Relaxed structures: Li2MgGeTe4

In Li2MgGeTe4, every Ge atom was replaced by Si or Sn. Each began in the structure of Li2MgGeTe4, and the atoms and the lattice relaxed within its symmetry.

Li2MgGeTe4 (I-4), relaxed in BEEF-vdW (VASP):
{"group": "I-4", "cell": {"a": 6.481, "c": 12.297}, "sites": [["Ge", "2c", 0, 0.5, 0.25], ["Li", "2a", 0, 0, 0], ["Li", "2d", 0, 0.5, 0.75], ["Mg", "2b", 0, 0, 0.5], ["Te", "8g", 0.2324, 0.2573, 0.1271]]}

Li2MgGeTe4 (I-4), relaxed in HSE12 (VASP):
{"group": "I-4", "cell": {"a": 6.422, "c": 12.074}, "sites": [["Ge", "2c", 0, 0.5, 0.25], ["Li", "2a", 0, 0, 0], ["Li", "2d", 0, 0.5, 0.75], ["Mg", "2b", 0, 0, 0.5], ["Te", "8g", 0.2297, 0.2624, 0.128]]}

Li2MgGeTe4 (I-4), relaxed in WC (SIESTA):
{"group": "I-4", "cell": {"a": 6.46, "c": 12.05}, "sites": [["Ge", "2c", 0, 0.5, 0.25], ["Li", "2a", 0, 0, 0], ["Li", "2d", 0, 0.5, 0.75], ["Mg", "2b", 0, 0, 0.5], ["Te", "8g", 0.2308, 0.2576, 0.1266]]}

Li2MgSiTe4 (I-4), relaxed in PBEsol (VASP):
{"group": "I-4", "cell": {"a": 6.391, "c": 11.81}, "sites": [["Li", "2a", 0, 0, 0], ["Li", "2d", 0, 0.5, 0.75], ["Mg", "2b", 0, 0, 0.5], ["Si", "2c", 0, 0.5, 0.25], ["Te", "8g", 0.2247, 0.2641, 0.1296]]}

Li2MgSiTe4 (I-4), relaxed in BEEF-vdW (VASP):
{"group": "I-4", "cell": {"a": 6.446, "c": 12.111}, "sites": [["Li", "2a", 0, 0, 0], ["Li", "2d", 0, 0.5, 0.75], ["Mg", "2b", 0, 0, 0.5], ["Si", "2c", 0, 0.5, 0.25], ["Te", "8g", 0.2254, 0.264, 0.1302]]}

Li2MgSiTe4 (I-4), relaxed in r2SCAN (VASP):
{"group": "I-4", "cell": {"a": 6.431, "c": 11.915}, "sites": [["Li", "2a", 0, 0, 0], ["Li", "2d", 0, 0.5, 0.75], ["Mg", "2b", 0, 0, 0.5], ["Si", "2c", 0, 0.5, 0.25], ["Te", "8g", 0.2249, 0.2676, 0.1299]]}

Li2MgSiTe4 (I-4), relaxed in HSE06 (VASP):
{"group": "I-4", "cell": {"a": 6.411, "c": 11.929}, "sites": [["Li", "2a", 0, 0, 0], ["Li", "2d", 0, 0.5, 0.75], ["Mg", "2b", 0, 0, 0.5], ["Si", "2c", 0, 0.5, 0.25], ["Te", "8g", 0.2244, 0.2675, 0.1303]]}

Li2MgSiTe4 (I-4), relaxed in HSE12 (VASP):
{"group": "I-4", "cell": {"a": 6.399, "c": 11.909}, "sites": [["Li", "2a", 0, 0, 0], ["Li", "2d", 0, 0.5, 0.75], ["Mg", "2b", 0, 0, 0.5], ["Si", "2c", 0, 0.5, 0.25], ["Te", "8g", 0.2242, 0.2678, 0.1304]]}

Li2MgSnTe4 (I-4), relaxed in BEEF-vdW (VASP):
{"group": "I-4", "cell": {"a": 6.536, "c": 12.705}, "sites": [["Li", "2a", 0, 0, 0], ["Li", "2d", 0, 0.5, 0.75], ["Mg", "2b", 0, 0, 0.5], ["Sn", "2c", 0, 0.5, 0.25], ["Te", "8g", 0.2455, 0.7539, 0.8771]]}

Li2MgSnTe4 (I-4), relaxed in r2SCAN (VASP):
{"group": "I-4", "cell": {"a": 6.493, "c": 12.528}, "sites": [["Li", "2a", 0, 0, 0], ["Li", "2d", 0, 0.5, 0.75], ["Mg", "2b", 0, 0, 0.5], ["Sn", "2c", 0, 0.5, 0.25], ["Te", "8g", 0.2445, 0.2498, 0.1233]]}

Li2MgSnTe4 (I-4), relaxed in HSE12 (VASP):
{"group": "I-4", "cell": {"a": 6.47, "c": 12.493}, "sites": [["Li", "2a", 0, 0, 0], ["Li", "2d", 0, 0.5, 0.75], ["Mg", "2b", 0, 0, 0.5], ["Sn", "2c", 0, 0.5, 0.25], ["Te", "8g", 0.2434, 0.2506, 0.1239]]}

Li2MgSnTe4 (I-4), relaxed in WC (SIESTA):
{"group": "I-4", "cell": {"a": 6.479, "c": 12.512}, "sites": [["Li", "2a", 0, 0, 0], ["Li", "2d", 0, 0.5, 0.75], ["Mg", "2b", 0, 0, 0.5], ["Sn", "2c", 0, 0.5, 0.25], ["Te", "8g", 0.2446, 0.2448, 0.1227]]}

Li2MgSiTe4 (I-4), held on the lattice of Li2MgGeTe4, relaxed in PBEsol (VASP):
{"group": "I-4", "cell": {"a": 6.413, "c": 11.952}, "sites": [["Li", "2a", 0, 0, 0], ["Li", "2d", 0, 0.5, 0.75], ["Mg", "2b", 0, 0, 0.5], ["Si", "2c", 0, 0.5, 0.25], ["Te", "8g", 0.2246, 0.2658, 0.1299]]}

Li2MgSiTe4 (I-4), held on the lattice of Li2MgGeTe4, relaxed in BEEF-vdW (VASP):
{"group": "I-4", "cell": {"a": 6.481, "c": 12.296}, "sites": [["Li", "2a", 0, 0, 0], ["Li", "2d", 0, 0.5, 0.75], ["Mg", "2b", 0, 0, 0.5], ["Si", "2c", 0, 0.5, 0.25], ["Te", "8g", 0.2252, 0.2662, 0.1306]]}

Li2MgSiTe4 (I-4), held on the lattice of Li2MgGeTe4, relaxed in r2SCAN (VASP):
{"group": "I-4", "cell": {"a": 6.459, "c": 12.048}, "sites": [["Li", "2a", 0, 0, 0], ["Li", "2d", 0, 0.5, 0.75], ["Mg", "2b", 0, 0, 0.5], ["Si", "2c", 0, 0.5, 0.25], ["Te", "8g", 0.2247, 0.2695, 0.1302]]}

Li2MgSiTe4 (I-4), held on the lattice of Li2MgGeTe4, relaxed in HSE06 (VASP):
{"group": "I-4", "cell": {"a": 6.435, "c": 12.09}, "sites": [["Li", "2a", 0, 0, 0], ["Li", "2d", 0, 0.5, 0.75], ["Mg", "2b", 0, 0, 0.5], ["Si", "2c", 0, 0.5, 0.25], ["Te", "8g", 0.2242, 0.2694, 0.1307]]}

Li2MgSiTe4 (I-4), held on the lattice of Li2MgGeTe4, relaxed in HSE12 (VASP):
{"group": "I-4", "cell": {"a": 6.421, "c": 12.074}, "sites": [["Li", "2a", 0, 0, 0], ["Li", "2d", 0, 0.5, 0.75], ["Mg", "2b", 0, 0, 0.5], ["Si", "2c", 0, 0.5, 0.25], ["Te", "8g", 0.2242, 0.2697, 0.1308]]}
